Relaxed structures: BaZr0.75Ti0.25O3/KTa0.75Nb0.25O3 on PbSnO3(001)

Each layer is strained to the substrate's lattice, and an alloy is one ordered cell. In a superlattice, the layers' middles were held while the interfaces relaxed.

Bulk KTa0.75Nb0.25O3, strained in its (001) plane, started from a⁻a⁻c⁻ tilts (KTa0.75Nb0.25O3), relaxed in r2SCAN:
{"group": "P4/mmm", "cell": {"a": 5.759, "c": 7.928}, "sites": [["K", "4i", 0, 0.5, 0.2505], ["Nb", "1d", 0.5, 0.5, 0.5], ["O", "2g", 0, 0, 0.2498], ["O", "2h", 0.5, 0.5, 0.2501], ["O", "4j", 0.2501, 0.2501, 0], ["O", "4k", 0.2495, 0.2495, 0.5], ["Ta", "1a", 0, 0, 0], ["Ta", "1b", 0, 0, 0.5], ["Ta", "1c", 0.5, 0.5, 0]]}

A superlattice of the two layers (11 Ba, 13 K, 3 Nb, 72 O, 10 Ta, 3 Ti and 8 Zr atoms), relaxed in r2SCAN:
120
Lattice="5.759 0 0 0 5.759 0 0.0001 -0.0001 48.9196" pbc="T T T"
Zr 5.75 -0.001 0.008
Ta 2.869 2.879 0.05
O 1.473 1.483 0.146
O 4.272 1.477 0.137
O 1.477 4.279 0.147
O 4.276 4.279 0.137
O 5.756 0 2.139
O 2.88 2.879 2.139
Ba 2.876 0 2.152
Ba 5.754 2.879 2.152
Zr 5.757 0 4.204
O 1.5 1.474 4.216
O 4.283 1.502 4.217
Ti 2.878 2.879 4.233
O 1.471 4.256 4.216
O 4.254 4.286 4.217
O 2.878 2.88 6.234
Ba 2.879 0 6.251
O 5.758 0 6.304
Ba 5.758 2.879 6.251
Zr 0 0 8.42
O 4.113 1.237 8.42
O 1.237 1.646 8.42
Zr 2.88 2.879 8.42
O 4.522 4.113 8.42
O 1.646 4.522 8.42
O 0 0 10.54
Ba 2.88 0 10.584
Ba 0 2.879 10.584
O 2.88 2.879 10.6
Zr 0 0 12.63
O 1.514 1.455 12.63
O 4.304 1.513 12.63
Ti 2.88 2.879 12.63
O 1.455 4.245 12.63
O 4.245 4.303 12.63
O 0 0 14.72
Ba 2.88 0 14.676
Ba 0 2.879 14.676
O 2.88 2.879 14.659
O 4.116 1.244 16.843
O 1.243 1.645 16.832
Zr 2.88 2.881 16.811
O 4.516 4.118 16.831
O 1.644 4.518 16.845
Zr 0 0.001 16.856
O 0 0.004 18.969
Ba 2.88 0.003 19.041
Ba 0.001 2.883 19.009
O 2.88 2.882 19.026
O 1.484 1.497 21.03
O 4.3 1.521 21.03
Ti 2.88 2.888 20.963
O 1.464 4.252 21.027
O 4.272 4.275 21.028
Zr 0.001 0.01 21.072
K 2.88 0.037 23.049
Ba 0 2.907 23.038
O 2.88 2.874 23.165
O 0.001 5.74 23.181
O 1.415 1.431 25.116
O 4.344 1.43 25.116
Ta 2.88 2.978 25.083
O 1.435 4.289 25.122
O 4.327 4.288 25.122
Ta 0 0.096 25.154
O 0 0.012 27.119
K 0 2.867 27.138
O 2.88 2.881 27.117
K 2.88 5.734 27.119
O 1.457 1.462 29.099
O 4.303 1.462 29.099
Nb 2.88 2.715 29.083
O 1.415 4.352 29.1
O 4.344 4.352 29.1
Ta 0 5.606 29.114
O 0 0.023 31.084
K 0 2.841 31.094
O 2.88 2.894 31.083
K 2.88 5.714 31.093
Ta 0 0 33.064
O 1.44 1.44 33.064
O 4.319 1.44 33.064
Ta 2.88 2.879 33.064
O 1.44 4.318 33.064
O 4.319 4.318 33.064
O 0 0 35.044
K 2.88 0 35.05
K 0 2.879 35.05
O 2.88 2.879 35.047
Ta 0 0 37.028
O 1.437 1.437 37.028
O 4.322 1.437 37.028
Nb 2.88 2.879 37.028
O 1.437 4.322 37.028
O 4.322 4.322 37.028
O 0 0 39.012
K 2.88 0 39.006
K 0 2.879 39.006
O 2.88 2.879 39.009
Ta 0.123 0 40.991
O 1.413 1.426 40.989
O 4.289 1.455 40.995
Ta 2.998 2.88 40.994
O 1.412 4.332 40.989
O 4.289 4.303 40.995
O 0.01 0 42.965
K 2.868 0.001 42.97
O 2.871 2.879 42.98
K 5.744 2.88 42.97
Ta 5.594 0 44.95
O 4.338 1.422 44.957
O 1.465 1.464 44.956
Nb 2.715 2.879 44.96
O 1.465 4.295 44.956
O 4.337 4.337 44.957
O 0.044 0 46.884
K 2.83 0 46.945
K 5.702 2.879 46.943
O 2.879 2.88 46.988
